Relaxed structures: amorphous Zr61Si39 oxide

A learned potential made each cell by melting and quenching, and DFT then relaxed it at 0 K.

A cell of the glass, with its volume free (O66Si13Zr20), relaxed in r2SCAN+rVV10:
99
Lattice="10.6596 0 0 0 10.6596 0 0 0 10.6596" pbc="T T T"
O 0.298 0.421 0.095
O 5.716 0.525 0.155
Zr 9.564 1.738 0.299
O 4.641 3.647 0.512
O 8.401 10.536 0.491
O 7.527 2.269 0.632
O 0.342 3.259 0.68
O 0.349 7.972 0.714
Si 10.424 4.835 0.825
O 6.618 5.638 0.754
O 8.096 7.579 0.768
O 2.785 1.58 1.241
O 4.224 6.407 1.264
Zr 4.096 10.454 1.304
Zr 2.067 6.946 1.524
Zr 5.952 7.528 1.503
O 8.99 4.383 1.639
O 2.64 4.606 1.628
Si 4.298 4.808 1.584
O 2.831 8.829 1.877
Zr 7.178 0.508 2.003
O 5.847 9.627 2.095
O 0.315 5.715 2.163
Zr 9.561 7.671 2.422
O 9.146 1.87 2.512
O 5.686 1.777 2.567
Si 2.317 1.427 2.801
Si 8.764 3.446 2.903
O 5.016 4.424 2.956
O 0.9 0.637 3.099
O 8.298 9.154 3.086
O 0.617 8.25 3.184
O 3.322 0.239 3.341
O 5.679 7.29 3.411
Si 5.764 3.089 3.497
O 2.349 2.807 3.57
O 7.339 3.538 3.643
O 2.518 6.367 3.572
Zr 1.537 4.599 3.732
O 8.935 6.508 3.91
O 9.89 3.764 4.055
Zr 1.89 9.396 4.087
O 8.041 0.568 4.381
Zr 10.096 1.2 4.505
Si 7.717 9.649 4.565
Si 5.316 8.107 4.75
O 6.118 9.526 4.753
O 5.075 2.746 4.894
O 3.696 8.354 4.907
O 0.222 10.158 5.205
O 0.754 5.599 5.304
O 3.141 4.625 5.45
Zr 9.404 5.381 5.475
O 0.649 2.284 5.578
Zr 2.613 6.673 5.789
O 1.356 8.179 5.842
O 8.406 8.816 5.773
Si 4.147 3.473 5.997
O 5.865 7.217 5.966
O 7.584 5.315 6.637
O 3.298 2.318 6.739
O 9.392 0.851 6.837
O 7.55 2.701 6.77
Zr 10.304 8.953 6.849
O 5.222 4.17 6.99
O 9.968 4.139 7.147
O 9.676 6.859 7.064
Zr 7.401 7.502 7.229
Si 6.8 4.063 7.336
Zr 0.361 2.268 7.501
O 3.815 7.17 7.702
O 4.036 10.572 7.678
Si 8.244 1.6 7.754
O 1.655 6.164 7.784
Si 3.273 1.284 8.005
O 6.141 8.936 8.013
O 1.693 0.987 8.244
O 0.795 9.019 8.423
O 8.695 9.019 8.396
Zr 10.625 5.391 8.502
O 7.104 0.869 8.635
O 1.172 3.628 8.776
Si 2.903 6.374 8.838
Zr 4.266 8.919 8.772
O 9.321 2.162 8.922
O 6.858 3.829 8.937
O 7.359 6.651 9.038
O 3.854 2.148 9.277
O 3.422 4.996 9.419
Zr 7.287 9.671 9.617
O 2.711 7.546 9.961
Zr 5.924 2.475 10.119
O 3.182 10.072 10.178
O 9.299 5.458 10.254
Zr 1.223 9.424 10.266
Zr 2.46 3.483 10.393
O 5.518 8.585 10.416
O 1.012 5.451 10.475
Si 7.808 6.191 10.496

A cell of the glass, with its volume free (O66Si13Zr20), relaxed in r2SCAN+rVV10:
99
Lattice="10.9554 0 0 0 10.9554 0 0 0 10.9554" pbc="T T T"
Zr 1.95 1.472 0.003
O 8.58 8.525 0.002
Si 4.345 8.628 0.348
O 9.239 3.212 0.548
O 8.524 10.945 0.545
Si 4.109 5.761 0.752
Zr 8.991 6.712 0.782
O 4.903 7.185 0.88
O 1.209 3.247 1.068
O 10.818 5.731 1.259
O 2.668 6.133 1.405
O 3.695 9.549 1.505
Zr 7.479 9.46 1.547
O 7.252 7.469 1.818
O 7.291 1.996 1.931
O 4.882 4.838 1.885
O 2.336 1.181 2.011
O 8.159 5.148 1.997
O 6.032 10.638 2.396
O 9.871 7.494 2.488
Zr 8.768 3.3 2.811
O 10.252 1.948 2.919
Zr 6.512 5.912 2.91
Si 6.476 1.097 3.024
Si 2.627 5.986 3.006
Si 10.725 6.118 2.98
Zr 1.085 2.726 3.068
Zr 3.56 10.743 3.109
O 8.485 9.643 3.184
O 4.935 1.581 3.337
O 2.635 4.39 3.342
O 10.532 4.442 3.255
O 1.254 6.626 3.472
O 6.465 4.004 3.688
Zr 4.473 3.513 3.765
O 3.933 6.658 3.796
O 4.353 9.276 4.276
O 1.957 10.384 4.302
O 7.37 1.175 4.377
Zr 8.948 8.159 4.378
O 9.994 6.368 4.525
O 7.322 6.785 4.51
O 2.764 2.122 4.58
O 8.743 3.3 4.998
Si 4.062 7.87 4.971
O 0.731 3.409 5.18
O 10.318 9.288 5.594
Si 7.937 2.03 5.658
O 4.577 3.911 5.669
O 2.53 7.899 5.676
Zr 10.141 4.735 5.81
Si 1.868 2.486 5.902
O 5.133 7.421 6.043
O 7.752 8.83 6.004
Zr 1.23 10.003 6.044
O 1.025 1.132 6.375
O 8.932 1.087 6.534
O 6.674 2.472 6.562
O 0.715 5.931 6.665
Si 5.741 3.795 6.776
O 6.694 5.045 6.844
Zr 6.96 6.974 6.758
Si 1.992 6.906 6.888
O 9.082 6.229 6.992
Zr 8.922 9.99 7.063
O 2.333 3.147 7.28
O 10.051 3.589 7.496
O 3.168 6.06 7.55
O 2.683 10.183 7.557
O 1.223 8.039 7.806
O 4.57 1.241 8.048
Zr 10.657 1.813 8.018
O 10.808 10.526 8.034
O 4.987 3.702 8.243
O 9.369 8.492 8.336
O 5.099 9.701 8.299
Zr 10.397 6.774 8.45
Si 3.927 10.779 8.411
O 6.661 7.671 8.641
Zr 2.79 4.52 8.757
O 7.629 10.19 8.872
Si 6.376 9.167 9.139
Si 4.859 2.37 9.193
O 9.281 1.223 9.369
O 1.042 5.327 9.363
Zr 1.689 9.324 9.469
O 0.748 2.56 9.621
O 3.167 0.003 9.868
O 3.479 2.634 10.022
O 9.456 5.739 9.987
Zr 9.695 9.948 10.005
O 6.177 2.098 10.055
O 0.113 8.304 10.147
O 3.967 5.217 10.242
O 3.251 8.317 10.161
O 0.669 10.831 10.589
O 5.8 9.29 10.732
Zr 8.016 1.788 10.808
Zr 10.904 4.272 10.758
